Relaxed structures from a DFT study of an adlayer of atomic H on Ni-terminated δ-Ni2Si(100) (axes b < a < c)

They can include metastable forms and reference structures, such as a clean host or a free molecule. Learned potentials proposed many of the starting structures, and made any amorphous part.

A slab (H16Ni48Si24), relaxed in rev-vdW-DF2 with the first 32 atoms held:
88
Lattice="10.2355 0 0 -0.551 10.2207 0 0 0 22.5" pbc="T T F"
Ni 0.311 1.679 6
Ni 7.85 4.234 6
Ni 5.154 6.789 6
Ni 2.457 9.344 6
Ni 4.737 0.949 6.646
Ni 2.041 3.504 6.646
Ni 9.58 6.059 6.646
Ni 6.883 8.614 6.646
Si 9.008 0.055 6.872
Si 6.311 2.61 6.872
Si 3.615 5.165 6.872
Si 0.918 7.72 6.872
Si 2.542 1.332 7.232
Si -0.155 3.887 7.232
Si 7.384 6.443 7.232
Si 4.687 8.998 7.232
Ni 8.507 2.226 7.459
Ni 5.81 4.782 7.459
Ni 3.114 7.337 7.459
Ni 0.417 9.892 7.459
Ni 6.777 0.401 8.104
Ni 4.081 2.956 8.104
Ni 1.384 5.511 8.104
Ni 8.923 8.067 8.104
Ni 0.762 2.154 8.508
Ni 8.3 4.709 8.508
Ni 5.604 7.264 8.508
Ni 2.907 9.819 8.508
Ni 9.268 0.329 9.154
Ni 6.571 2.884 9.154
Ni 3.874 5.439 9.154
Ni 1.178 7.994 9.154
Si 4.988 1.214 9.313
Si 2.293 3.77 9.331
Si 9.831 6.324 9.313
Si 7.135 8.88 9.332
Si 8.771 2.498 9.718
Si 6.068 5.06 9.717
Si 3.378 7.609 9.718
Si 0.674 10.171 9.718
Ni 2.789 1.584 9.994
Ni 0.083 4.147 9.994
Ni 7.631 6.694 9.994
Ni 4.925 9.258 9.994
Ni 7.277 0.883 10.564
Ni 4.535 3.481 10.563
Ni 1.884 5.993 10.563
Ni 9.377 8.592 10.564
Ni 7.807 4.188 11.046
Ni 2.413 9.299 11.046
Ni 0.273 1.639 11.074
Ni 5.115 6.749 11.074
Ni 4.678 0.886 11.554
Ni 1.957 3.415 11.569
Ni 9.521 5.997 11.554
Ni 6.799 8.525 11.57
Si 6.312 2.61 11.901
Si 0.918 7.721 11.901
Si 3.443 4.984 12.076
Si 8.284 10.093 12.078
Si 2.522 1.292 12.349
Si -0.194 3.866 12.35
Si 7.365 6.402 12.35
Si 4.648 8.976 12.35
Ni 8.509 2.121 12.594
Ni 5.705 4.779 12.594
Ni 3.116 7.232 12.593
Ni 0.312 9.889 12.594
H 10.037 1.141 12.668
H 4.645 6.252 12.668
Ni 6.66 0.452 12.938
Ni 4.138 2.842 12.937
Ni 1.267 5.562 12.938
Ni 8.98 7.952 12.938
H 5.169 1.404 13.176
H -0.224 6.514 13.177
H 1.877 0.335 13.614
H 9.121 3.17 13.614
H 6.718 5.445 13.614
H 3.727 8.28 13.614
H 7.717 1.334 13.835
H 3.003 2.22 13.835
H 4.96 3.945 13.834
H 0.707 4.396 13.836
H 2.324 6.444 13.834
H 7.845 7.33 13.836
H -0.432 9.055 13.834
H 5.548 9.506 13.835

A slab (H18Ni48Si24), relaxed in rev-vdW-DF2 with the first 32 atoms held:
90
Lattice="10.2355 0 0 -0.551 10.2207 0 0 0 22.5" pbc="T T F"
Ni 0.311 1.679 6
Ni 7.85 4.234 6
Ni 5.154 6.789 6
Ni 2.457 9.344 6
Ni 4.737 0.949 6.646
Ni 2.041 3.504 6.646
Ni 9.58 6.059 6.646
Ni 6.883 8.614 6.646
Si 9.008 0.055 6.872
Si 6.311 2.61 6.872
Si 3.615 5.165 6.872
Si 0.918 7.72 6.872
Si 2.542 1.332 7.232
Si -0.155 3.887 7.232
Si 7.384 6.443 7.232
Si 4.687 8.998 7.232
Ni 8.507 2.226 7.459
Ni 5.81 4.782 7.459
Ni 3.114 7.337 7.459
Ni 0.417 9.892 7.459
Ni 6.777 0.401 8.104
Ni 4.081 2.956 8.104
Ni 1.384 5.511 8.104
Ni 8.923 8.067 8.104
Ni 0.762 2.154 8.508
Ni 8.3 4.709 8.508
Ni 5.604 7.264 8.508
Ni 2.907 9.819 8.508
Ni 9.268 0.329 9.154
Ni 6.571 2.884 9.154
Ni 3.874 5.439 9.154
Ni 1.178 7.994 9.154
Si 2.294 3.768 9.348
Si 7.136 8.879 9.348
Si 4.987 1.224 9.352
Si 9.829 6.335 9.352
Si 8.748 2.5 9.746
Si 6.091 5.062 9.683
Si 3.355 7.61 9.746
Si 0.698 10.173 9.683
Ni 2.801 1.611 10.029
Ni 0.087 4.151 9.959
Ni 7.643 6.722 10.029
Ni 4.929 9.262 9.959
Ni 7.19 0.916 10.604
Ni 4.628 3.435 10.584
Ni 1.797 6.027 10.604
Ni 9.471 8.545 10.584
Ni 0.337 1.626 10.992
Ni 7.79 4.254 11.044
Ni 5.179 6.737 10.992
Ni 2.397 9.364 11.044
Ni 4.75 0.944 11.639
Ni 1.906 3.416 11.642
Ni 9.592 6.054 11.639
Ni 6.748 8.526 11.642
Si 3.539 5.076 11.776
Si 8.381 10.187 11.776
Si 6.29 2.611 12.11
Si 0.897 7.721 12.109
Si 9.981 3.876 12.235
Si 4.588 8.986 12.235
Si 2.591 1.273 12.381
Ni 8.525 2.173 12.355
Si 7.433 6.383 12.381
Ni 3.132 7.283 12.355
H 10.02 1.201 12.566
Ni 5.742 4.795 12.618
H 4.626 6.311 12.566
Ni 0.348 9.906 12.618
Ni 3.963 3.045 12.949
Ni 8.806 8.155 12.949
Ni 6.833 0.314 13.043
Ni 1.44 5.425 13.043
H 5.212 0.242 13.213
H 2.257 3.871 13.2
H -0.181 5.352 13.213
H 7.099 8.982 13.2
H 9.197 3.11 13.518
H 3.803 8.22 13.518
H 1.802 0.472 13.663
H 6.644 5.582 13.663
H 4.954 4.005 13.847
H -0.44 9.115 13.847
H 3.443 1.921 13.906
H 8.285 7.032 13.906
H 7.441 0.995 14.405
H 2.047 6.105 14.405
H 6.895 0.409 14.68
H 1.501 5.519 14.68

A slab (H18Ni48Si24), relaxed in rev-vdW-DF2 with the first 32 atoms held:
90
Lattice="10.2355 0 0 -0.551 10.2207 0 0 0 22.5" pbc="T T F"
Ni 0.311 1.679 6
Ni 7.85 4.234 6
Ni 5.154 6.789 6
Ni 2.457 9.344 6
Ni 4.737 0.949 6.646
Ni 2.041 3.504 6.646
Ni 9.58 6.059 6.646
Ni 6.883 8.614 6.646
Si 9.008 0.055 6.872
Si 6.311 2.61 6.872
Si 3.615 5.165 6.872
Si 0.918 7.72 6.872
Si 2.542 1.332 7.232
Si -0.155 3.887 7.232
Si 7.384 6.443 7.232
Si 4.687 8.998 7.232
Ni 8.507 2.226 7.459
Ni 5.81 4.782 7.459
Ni 3.114 7.337 7.459
Ni 0.417 9.892 7.459
Ni 6.777 0.401 8.104
Ni 4.081 2.956 8.104
Ni 1.384 5.511 8.104
Ni 8.923 8.067 8.104
Ni 0.762 2.154 8.508
Ni 8.3 4.709 8.508
Ni 5.604 7.264 8.508
Ni 2.907 9.819 8.508
Ni 9.268 0.329 9.154
Ni 6.571 2.884 9.154
Ni 3.874 5.439 9.154
Ni 1.178 7.994 9.154
Si 9.812 6.298 9.195
Si 5.004 1.223 9.382
Si 2.291 3.766 9.379
Si 7.134 8.899 9.381
Si 6.065 5.081 9.702
Si 3.39 7.606 9.7
Si 0.696 10.16 9.692
Si 8.756 2.482 9.763
Ni 2.809 1.599 10.007
Ni 0.084 4.113 10.007
Ni 7.612 6.734 9.97
Ni 4.935 9.274 10.014
Ni 4.594 3.455 10.531
Ni 7.243 0.881 10.634
Ni 1.874 5.957 10.577
Ni 9.335 8.654 10.601
Ni 0.388 1.602 11.015
Ni 7.761 4.266 11.005
Ni 2.478 9.303 11.042
Ni 5.151 6.814 11.051
Ni 9.511 6.032 11.382
Ni 4.712 0.924 11.685
Ni 1.933 3.515 11.699
Si 0.909 7.71 11.733
Ni 6.901 8.552 11.694
Si 3.544 5.08 11.893
Si 6.314 2.615 12.034
Si 8.434 10.188 12.119
Si 2.506 1.362 12.293
Ni 8.576 2.274 12.303
Si 4.674 8.997 12.301
Si -0.203 4.064 12.403
Si 7.477 6.42 12.37
H 9.994 1.483 12.549
Ni 5.763 4.838 12.584
Ni 3.204 7.207 12.637
H 1.925 8.994 12.574
Ni 0.458 9.868 12.609
H 4.718 6.325 12.672
Ni 4.106 2.995 12.909
Ni 6.854 0.408 13.034
Ni 1.081 5.862 13.024
Ni 9.207 7.848 13.007
H 4.204 1.353 13.23
H 6.274 8.999 13.214
H 2.481 3.016 13.258
H 9.011 3.236 13.501
H 1.813 0.685 13.631
H 6.786 5.459 13.613
H 3.971 8.315 13.629
H 5 4.047 13.813
H 0.057 6.883 13.809
H -0.362 9.107 13.836
H 0.475 4.644 13.891
H 2.35 6.476 13.855
H 8.069 7.176 13.882
H 6.945 1.159 14.498
H 6.63 0.408 14.675

A slab (H18Ni48Si24), relaxed in rev-vdW-DF2 with the first 32 atoms held:
90
Lattice="10.2355 0 0 -0.551 10.2207 0 0 0 22.5" pbc="T T F"
Ni 0.311 1.679 6
Ni 7.85 4.234 6
Ni 5.154 6.789 6
Ni 2.457 9.344 6
Ni 4.737 0.949 6.646
Ni 2.041 3.504 6.646
Ni 9.58 6.059 6.646
Ni 6.883 8.614 6.646
Si 9.008 0.055 6.872
Si 6.311 2.61 6.872
Si 3.615 5.165 6.872
Si 0.918 7.72 6.872
Si 2.542 1.332 7.232
Si -0.155 3.887 7.232
Si 7.384 6.443 7.232
Si 4.687 8.998 7.232
Ni 8.507 2.226 7.459
Ni 5.81 4.782 7.459
Ni 3.114 7.337 7.459
Ni 0.417 9.892 7.459
Ni 6.777 0.401 8.104
Ni 4.081 2.956 8.104
Ni 1.384 5.511 8.104
Ni 8.923 8.067 8.104
Ni 0.762 2.154 8.508
Ni 8.3 4.709 8.508
Ni 5.604 7.264 8.508
Ni 2.907 9.819 8.508
Ni 9.268 0.329 9.154
Ni 6.571 2.884 9.154
Ni 3.874 5.439 9.154
Ni 1.178 7.994 9.154
Si 4.969 1.195 9.228
Si 2.293 3.783 9.36
Si 9.846 6.341 9.389
Si 7.149 8.879 9.36
Si 8.768 2.504 9.693
Si 6.071 5.059 9.704
Si 0.653 10.165 9.749
Si 3.378 7.59 9.751
Ni 2.759 1.616 9.982
Ni 0.094 4.168 9.976
Ni 7.654 6.701 9.992
Ni 4.962 9.237 9.978
Ni 7.334 0.846 10.614
Ni 4.486 3.522 10.608
Ni 1.831 6.017 10.63
Ni 9.399 8.541 10.626
Ni 2.503 9.393 10.93
Ni 0.257 1.729 11.009
Ni 7.823 4.201 11.024
Ni 5.22 6.753 11.023
Ni 4.676 0.884 11.417
Si 6.268 2.568 11.725
Ni 2.08 3.523 11.665
Ni 9.487 5.948 11.711
Ni 6.887 8.67 11.658
Si 9.037 0.087 12.093
Si 3.641 5.203 12.053
Si 0.785 7.604 12.054
Si -0.141 3.77 12.247
Si 7.321 6.464 12.281
Ni 3.1 7.422 12.299
Ni 0.509 9.9 12.297
Si 2.602 1.406 12.362
Si 4.747 9.056 12.359
H 2 8.888 12.472
Ni 8.459 2.229 12.618
H 7.399 3.736 12.61
Ni 5.804 4.75 12.605
Ni 6.503 0.679 13.024
Ni 4.374 2.703 13.023
Ni 8.91 8.14 13.033
Ni 1.404 5.529 13.074
H 1.478 3.879 13.19
H -0.284 5.412 13.198
H 7.29 8.097 13.201
H 1.643 0.54 13.502
H 3.925 8.069 13.5
H 9.45 3.051 13.617
H 6.595 5.761 13.615
H 5.448 1.706 13.787
H 5.028 3.971 13.84
H 7.725 1.405 13.851
H 3.216 2.04 13.892
H 5.342 9.706 13.887
H 1.898 6.195 14.495
H 9.609 8.303 14.511
H 1.494 5.498 14.725
H 8.902 7.883 14.666

A slab (H18Ni48Si24), relaxed in rev-vdW-DF2 with the first 32 atoms held:
90
Lattice="10.2355 0 0 -0.551 10.2207 0 0 0 22.5" pbc="T T F"
Ni 0.311 1.679 6
Ni 7.85 4.234 6
Ni 5.154 6.789 6
Ni 2.457 9.344 6
Ni 4.737 0.949 6.646
Ni 2.041 3.504 6.646
Ni 9.58 6.059 6.646
Ni 6.883 8.614 6.646
Si 9.008 0.055 6.872
Si 6.311 2.61 6.872
Si 3.615 5.165 6.872
Si 0.918 7.72 6.872
Si 2.542 1.332 7.232
Si -0.155 3.887 7.232
Si 7.384 6.443 7.232
Si 4.687 8.998 7.232
Ni 8.507 2.226 7.459
Ni 5.81 4.782 7.459
Ni 3.114 7.337 7.459
Ni 0.417 9.892 7.459
Ni 6.777 0.401 8.104
Ni 4.081 2.956 8.104
Ni 1.384 5.511 8.104
Ni 8.923 8.067 8.104
Ni 0.762 2.154 8.508
Ni 8.3 4.709 8.508
Ni 5.604 7.264 8.508
Ni 2.907 9.819 8.508
Ni 9.268 0.329 9.154
Ni 6.571 2.884 9.154
Ni 3.874 5.439 9.154
Ni 1.178 7.994 9.154
Si 2.272 3.754 9.239
Si 9.823 6.322 9.342
Si 5.006 1.219 9.389
Si 7.14 8.894 9.378
Si 6.062 5.067 9.705
Si 3.364 7.63 9.701
Si 0.717 10.161 9.685
Si 8.757 2.485 9.759
Ni 2.82 1.586 9.996
Ni 0.049 4.145 10.006
Ni 7.63 6.724 9.988
Ni 4.949 9.26 10.016
Ni 9.4 8.609 10.528
Ni 7.239 0.888 10.628
Ni 4.638 3.403 10.611
Ni 1.794 6.029 10.576
Ni 0.377 1.556 11.018
Ni 7.783 4.277 10.996
Ni 5.088 6.796 11.038
Ni 2.495 9.367 11.059
Ni 1.952 3.433 11.432
Ni 9.57 6.025 11.645
Ni 4.728 1.008 11.7
Si 3.586 5.154 11.738
Ni 6.824 8.531 11.689
Si 0.846 7.663 11.902
Si 8.403 10.201 11.985
Si 6.332 2.642 12.108
Ni 8.604 2.268 12.301
Si 7.409 6.362 12.277
Si 4.676 9.009 12.305
Si 2.563 1.423 12.394
Si -0.078 3.973 12.407
H 9.963 1.381 12.573
Ni 5.787 4.806 12.583
H 4.843 6.217 12.585
Ni 0.513 9.834 12.634
Ni 2.976 7.444 12.652
H 2.044 8.899 12.688
Ni 8.945 8.116 12.917
Ni 6.801 0.474 13.027
Ni 3.827 3.242 13.004
Ni 1.726 5.262 13.026
H 5.181 0.4 13.225
H 9.049 6.482 13.23
H 7.284 8.024 13.22
H 9.109 3.178 13.507
H 6.783 5.59 13.615
H 4.057 8.255 13.636
H 1.717 0.65 13.657
H 5.066 3.955 13.813
H 2.804 4.268 13.797
H -0.295 9.059 13.84
H 3.299 2.088 13.923
H 0.539 4.61 13.899
H 2.29 6.548 13.866
H 7.58 0.55 14.476
H 6.812 0.287 14.67

A slab (H18Ni48Si24), relaxed in rev-vdW-DF2 with the first 32 atoms held:
90
Lattice="10.2355 0 0 -0.551 10.2207 0 0 0 22.5" pbc="T T F"
Ni 0.311 1.679 6
Ni 7.85 4.234 6
Ni 5.154 6.789 6
Ni 2.457 9.344 6
Ni 4.737 0.949 6.646
Ni 2.041 3.504 6.646
Ni 9.58 6.059 6.646
Ni 6.883 8.614 6.646
Si 9.008 0.055 6.872
Si 6.311 2.61 6.872
Si 3.615 5.165 6.872
Si 0.918 7.72 6.872
Si 2.542 1.332 7.232
Si -0.155 3.887 7.232
Si 7.384 6.443 7.232
Si 4.687 8.998 7.232
Ni 8.507 2.226 7.459
Ni 5.81 4.782 7.459
Ni 3.114 7.337 7.459
Ni 0.417 9.892 7.459
Ni 6.777 0.401 8.104
Ni 4.081 2.956 8.104
Ni 1.384 5.511 8.104
Ni 8.923 8.067 8.104
Ni 0.762 2.154 8.508
Ni 8.3 4.709 8.508
Ni 5.604 7.264 8.508
Ni 2.907 9.819 8.508
Ni 9.268 0.329 9.154
Ni 6.571 2.884 9.154
Ni 3.874 5.439 9.154
Ni 1.178 7.994 9.154
Si 2.268 3.747 9.197
Si 5.006 1.215 9.389
Si 9.828 6.331 9.354
Si 7.154 8.9 9.383
Si 6.062 5.066 9.692
Si 3.374 7.617 9.7
Si 0.689 10.144 9.749
Si 8.738 2.489 9.764
Ni 2.814 1.578 9.981
Ni 0.052 4.154 9.969
Ni 7.633 6.726 9.97
Ni 4.967 9.256 9.995
Ni 7.244 0.868 10.63
Ni 4.63 3.408 10.616
Ni 1.783 6.063 10.58
Ni 9.386 8.558 10.624
Ni 0.34 1.67 10.968
Ni 7.761 4.288 11
Ni 5.128 6.795 11.036
Ni 2.594 9.354 11.01
Ni 1.973 3.469 11.381
Ni 4.719 1.028 11.697
Si 3.573 5.162 11.721
Ni 9.56 5.971 11.663
Ni 6.876 8.571 11.691
Si 0.836 7.602 12.024
Si 9.024 0.047 12.059
Si 6.313 2.657 12.113
Si 7.371 6.357 12.242
Ni 8.547 2.257 12.269
Si 4.71 9.028 12.291
Ni 0.514 9.882 12.3
Si 2.536 1.464 12.36
Si -0.077 3.87 12.367
H 1.991 8.963 12.539
Ni 5.751 4.814 12.613
H 4.785 6.253 12.586
Ni 3.034 7.401 12.606
Ni 6.789 0.491 13.037
Ni 3.779 3.278 13.026
Ni 1.669 5.281 13.004
Ni 8.955 8.065 13.063
H 5.166 0.439 13.219
H 8.97 6.401 13.177
H 7.283 8.033 13.197
H 1.554 0.616 13.484
H 9.298 2.909 13.502
H 6.747 5.628 13.616
H 4.028 8.285 13.608
H 5.018 3.981 13.846
H 2.75 4.307 13.8
H 2.307 6.556 13.831
H 3.165 2.079 13.886
H 0.509 4.571 13.861
H 7.498 0.667 14.514
H 9.572 8.642 14.476
H 6.815 0.21 14.667
H 9.005 8.072 14.715

A slab (H18Ni48Si24), relaxed in rev-vdW-DF2 with the first 32 atoms held:
90
Lattice="10.2355 0 0 -0.551 10.2207 0 0 0 22.5" pbc="T T F"
Ni 0.311 1.679 6
Ni 7.85 4.234 6
Ni 5.154 6.789 6
Ni 2.457 9.344 6
Ni 4.737 0.949 6.646
Ni 2.041 3.504 6.646
Ni 9.58 6.059 6.646
Ni 6.883 8.614 6.646
Si 9.008 0.055 6.872
Si 6.311 2.61 6.872
Si 3.615 5.165 6.872
Si 0.918 7.72 6.872
Si 2.542 1.332 7.232
Si -0.155 3.887 7.232
Si 7.384 6.443 7.232
Si 4.687 8.998 7.232
Ni 8.507 2.226 7.459
Ni 5.81 4.782 7.459
Ni 3.114 7.337 7.459
Ni 0.417 9.892 7.459
Ni 6.777 0.401 8.104
Ni 4.081 2.956 8.104
Ni 1.384 5.511 8.104
Ni 8.923 8.067 8.104
Ni 0.762 2.154 8.508
Ni 8.3 4.709 8.508
Ni 5.604 7.264 8.508
Ni 2.907 9.819 8.508
Ni 9.268 0.329 9.154
Ni 6.571 2.884 9.154
Ni 3.874 5.439 9.154
Ni 1.178 7.994 9.154
Si 2.271 3.744 9.188
Si 4.992 1.218 9.415
Si 9.831 6.342 9.366
Si 7.154 8.887 9.367
Si 8.74 2.503 9.738
Si 6.076 5.048 9.709
Si 3.391 7.605 9.687
Si 0.676 10.146 9.76
Ni 0.06 4.175 9.946
Ni 2.79 1.57 9.999
Ni 7.632 6.714 9.991
Ni 4.96 9.262 9.978
Ni 7.23 0.881 10.621
Ni 4.578 3.39 10.596
Ni 1.791 6.09 10.594
Ni 9.397 8.522 10.608
Ni 0.286 1.715 10.976
Ni 7.828 4.272 11.042
Ni 5.165 6.782 11.034
Ni 2.533 9.246 11.018
Ni 1.942 3.49 11.37
Si 3.566 5.138 11.712
Ni 9.631 6.033 11.669
Ni 6.9 8.555 11.683
Ni 4.649 0.986 11.789
Si 9.031 0.04 11.933
Si 6.3 2.636 11.965
Si 0.959 7.693 12.131
Si 4.702 8.953 12.246
Si -0.137 3.882 12.337
Si 7.406 6.377 12.283
Ni 0.448 9.924 12.268
H 2.918 10.211 12.315
Si 2.409 1.535 12.43
Ni 8.487 2.205 12.44
Ni 5.762 4.76 12.589
H 4.687 6.316 12.606
Ni 3.163 7.272 12.61
Ni 3.741 3.28 13.031
Ni 1.633 5.285 13.003
Ni 9.017 8.059 13.034
Ni 6.777 0.352 13.052
H 8.987 6.442 13.215
H 6.843 9.085 13.266
H 5.325 0.841 13.366
H 1.538 0.573 13.513
H 9.318 2.963 13.546
H 6.72 5.634 13.605
H 3.97 8.328 13.595
H 7.833 1.383 13.724
H 4.999 3.968 13.829
H 2.717 4.315 13.802
H 0.485 4.571 13.845
H 2.34 6.521 13.836
H 3.108 2.111 13.925
H 6.608 0.248 14.517
H 9.221 8.82 14.484
H 8.874 8.088 14.685

A slab (H18Ni48Si24), relaxed in rev-vdW-DF2 with the first 32 atoms held:
90
Lattice="10.2355 0 0 -0.551 10.2207 0 0 0 22.5" pbc="T T F"
Ni 0.311 1.679 6
Ni 7.85 4.234 6
Ni 5.154 6.789 6
Ni 2.457 9.344 6
Ni 4.737 0.949 6.646
Ni 2.041 3.504 6.646
Ni 9.58 6.059 6.646
Ni 6.883 8.614 6.646
Si 9.008 0.055 6.872
Si 6.311 2.61 6.872
Si 3.615 5.165 6.872
Si 0.918 7.72 6.872
Si 2.542 1.332 7.232
Si -0.155 3.887 7.232
Si 7.384 6.443 7.232
Si 4.687 8.998 7.232
Ni 8.507 2.226 7.459
Ni 5.81 4.782 7.459
Ni 3.114 7.337 7.459
Ni 0.417 9.892 7.459
Ni 6.777 0.401 8.104
Ni 4.081 2.956 8.104
Ni 1.384 5.511 8.104
Ni 8.923 8.067 8.104
Ni 0.762 2.154 8.508
Ni 8.3 4.709 8.508
Ni 5.604 7.264 8.508
Ni 2.907 9.819 8.508
Ni 9.268 0.329 9.154
Ni 6.571 2.884 9.154
Ni 3.874 5.439 9.154
Ni 1.178 7.994 9.154
Si 2.288 3.764 9.332
Si 9.815 6.314 9.258
Si 5.001 1.226 9.381
Si 7.143 8.889 9.363
Si 6.064 5.07 9.721
Si 3.366 7.633 9.684
Si 0.71 10.154 9.68
Si 8.762 2.485 9.762
Ni 2.807 1.595 10.014
Ni 0.083 4.127 9.992
Ni 7.615 6.724 10.013
Ni 4.943 9.271 9.992
Ni 1.821 6.048 10.548
Ni 7.236 0.895 10.622
Ni 4.611 3.416 10.601
Ni 9.42 8.58 10.57
Ni 0.377 1.537 11.035
Ni 7.808 4.269 11.02
Ni 5.065 6.81 11.033
Ni 2.448 9.323 11.059
Ni 9.564 6.04 11.483
Ni 1.919 3.435 11.59
Ni 4.731 0.942 11.693
Ni 6.822 8.524 11.657
Si 3.545 5.14 11.771
Si 8.433 10.182 11.964
Si 6.309 2.616 12.07
Si 0.815 7.577 12.072
Si 2.559 1.335 12.346
Ni 8.572 2.238 12.316
Si 4.639 8.959 12.264
Si -0.217 4.013 12.377
Si 7.493 6.401 12.399
Ni 5.774 4.824 12.516
H 9.976 1.4 12.571
H 4.823 6.223 12.584
Ni 3.022 7.379 12.672
H 2.03 8.875 12.664
Ni 0.512 9.787 12.687
Ni 3.937 3.091 12.979
Ni 1.488 5.428 12.953
Ni 8.952 8.095 12.954
Ni 6.848 0.38 13.053
H 5.18 0.325 13.188
H 2.463 3.871 13.246
H 6.348 8.934 13.182
H 9.083 3.167 13.522
H 6.736 5.476 13.605
H 4.045 8.246 13.643
H 1.8 0.65 13.668
H 4.986 4.031 13.767
H 0.354 4.813 13.878
H 2.32 6.492 13.888
H 8.28 7.012 13.891
H -0.317 9.011 13.905
H 3.833 2.428 14.309
H 7.41 1.012 14.467
H 6.872 0.418 14.706

A slab (H20Ni48Si24), relaxed in rev-vdW-DF2 with the first 32 atoms held:
92
Lattice="10.2355 0 0 -0.551 10.2207 0 0 0 22.5" pbc="T T F"
Ni 0.311 1.679 6
Ni 7.85 4.234 6
Ni 5.154 6.789 6
Ni 2.457 9.344 6
Ni 4.737 0.949 6.646
Ni 2.041 3.504 6.646
Ni 9.58 6.059 6.646
Ni 6.883 8.614 6.646
Si 9.008 0.055 6.872
Si 6.311 2.61 6.872
Si 3.615 5.165 6.872
Si 0.918 7.72 6.872
Si 2.542 1.332 7.232
Si -0.155 3.887 7.232
Si 7.384 6.443 7.232
Si 4.687 8.998 7.232
Ni 8.507 2.226 7.459
Ni 5.81 4.782 7.459
Ni 3.114 7.337 7.459
Ni 0.417 9.892 7.459
Ni 6.777 0.401 8.104
Ni 4.081 2.956 8.104
Ni 1.384 5.511 8.104
Ni 8.923 8.067 8.104
Ni 0.762 2.154 8.508
Ni 8.3 4.709 8.508
Ni 5.604 7.264 8.508
Ni 2.907 9.819 8.508
Ni 9.268 0.329 9.154
Ni 6.571 2.884 9.154
Ni 3.874 5.439 9.154
Ni 1.178 7.994 9.154
Si 2.272 3.747 9.208
Si 5.009 1.222 9.373
Si 9.825 6.315 9.392
Si 7.137 8.889 9.352
Si 6.064 5.073 9.702
Si 3.36 7.625 9.698
Si 0.693 10.156 9.7
Si 8.753 2.486 9.761
Ni 2.825 1.571 9.979
Ni 0.07 4.135 10.014
Ni 7.633 6.721 10.017
Ni 4.944 9.265 9.985
Ni 7.231 0.893 10.625
Ni 4.638 3.394 10.61
Ni 1.808 6.005 10.579
Ni 9.345 8.616 10.583
Ni 0.388 1.641 10.968
Ni 7.766 4.268 11.008
Ni 5.099 6.807 11.037
Ni 2.489 9.375 11.032
Ni 2.039 3.432 11.405
Ni 4.744 0.998 11.689
Si 3.622 5.162 11.748
Ni 6.796 8.585 11.662
Ni 9.608 5.919 11.766
Si 0.833 7.682 11.789
Si 8.364 10.175 12.023
Si 6.337 2.64 12.107
Ni 8.609 2.219 12.296
H 8.653 4.75 12.319
Si 7.386 6.496 12.328
Si 4.604 9.002 12.264
Si 2.605 1.435 12.392
H 10.115 1.173 12.499
Si 0.081 3.825 12.469
Ni 0.444 9.929 12.541
Ni 5.811 4.821 12.583
H 4.881 6.229 12.585
Ni 2.945 7.428 12.603
H 1.986 8.861 12.605
Ni 3.869 3.25 13.024
Ni 8.986 8.048 12.971
Ni 6.795 0.463 13.076
Ni 1.778 5.22 13.052
H 5.137 0.395 13.201
H 6.2 8.997 13.158
H 9.52 6.616 13.332
H 9.364 2.971 13.543
H 1.774 0.607 13.622
H 6.816 5.637 13.615
H 3.993 8.261 13.603
H 5.106 3.96 13.824
H 2.874 4.28 13.846
H 2.284 6.549 13.845
H -0.298 9.074 13.773
H 3.32 2.088 13.929
H 0.634 4.565 13.959
H 8.381 7.984 14.326
H 7.521 0.797 14.515
H 6.754 0.541 14.727

A slab (H20Ni48Si24), relaxed in rev-vdW-DF2 with the first 32 atoms held:
92
Lattice="10.2355 0 0 -0.551 10.2207 0 0 0 22.5" pbc="T T F"
Ni 0.311 1.679 6
Ni 7.85 4.234 6
Ni 5.154 6.789 6
Ni 2.457 9.344 6
Ni 4.737 0.949 6.646
Ni 2.041 3.504 6.646
Ni 9.58 6.059 6.646
Ni 6.883 8.614 6.646
Si 9.008 0.055 6.872
Si 6.311 2.61 6.872
Si 3.615 5.165 6.872
Si 0.918 7.72 6.872
Si 2.542 1.332 7.232
Si -0.155 3.887 7.232
Si 7.384 6.443 7.232
Si 4.687 8.998 7.232
Ni 8.507 2.226 7.459
Ni 5.81 4.782 7.459
Ni 3.114 7.337 7.459
Ni 0.417 9.892 7.459
Ni 6.777 0.401 8.104
Ni 4.081 2.956 8.104
Ni 1.384 5.511 8.104
Ni 8.923 8.067 8.104
Ni 0.762 2.154 8.508
Ni 8.3 4.709 8.508
Ni 5.604 7.264 8.508
Ni 2.907 9.819 8.508
Ni 9.268 0.329 9.154
Ni 6.571 2.884 9.154
Ni 3.874 5.439 9.154
Ni 1.178 7.994 9.154
Si 2.272 3.747 9.208
Si 5.009 1.222 9.373
Si 9.825 6.315 9.393
Si 7.137 8.889 9.352
Si 6.064 5.073 9.702
Si 3.361 7.624 9.698
Si 0.693 10.156 9.7
Si 8.754 2.486 9.761
Ni 2.825 1.571 9.979
Ni 0.07 4.135 10.013
Ni 7.633 6.721 10.017
Ni 4.944 9.265 9.985
Ni 7.231 0.893 10.625
Ni 4.638 3.394 10.61
Ni 1.808 6.005 10.579
Ni 9.345 8.617 10.583
Ni 0.388 1.641 10.968
Ni 7.766 4.268 11.008
Ni 5.099 6.807 11.037
Ni 2.489 9.375 11.032
Ni 2.039 3.433 11.404
Ni 4.745 0.998 11.689
Si 3.622 5.161 11.748
Ni 6.796 8.584 11.662
Ni 9.608 5.919 11.766
Si 0.833 7.682 11.788
Si 8.363 10.175 12.024
Si 6.337 2.64 12.108
Ni 8.61 2.219 12.297
H 8.653 4.75 12.318
Si 7.386 6.496 12.328
Si 4.604 9.001 12.263
Si 2.605 1.435 12.392
H 10.114 1.173 12.499
Si 0.082 3.825 12.469
Ni 0.444 9.929 12.541
Ni 5.811 4.82 12.584
H 4.881 6.229 12.585
Ni 2.945 7.428 12.603
H 1.986 8.861 12.605
Ni 3.869 3.25 13.024
Ni 8.986 8.048 12.971
Ni 6.795 0.461 13.076
Ni 1.778 5.22 13.052
H 5.137 0.394 13.201
H 6.199 8.996 13.156
H 9.518 6.615 13.332
H 9.364 2.972 13.543
H 1.774 0.607 13.621
H 6.816 5.637 13.615
H 3.993 8.26 13.603
H 5.106 3.96 13.824
H 2.875 4.28 13.846
H 2.285 6.549 13.845
H -0.298 9.074 13.773
H 3.32 2.088 13.929
H 0.635 4.564 13.96
H 8.384 7.984 14.327
H 7.52 0.794 14.515
H 6.756 0.531 14.727
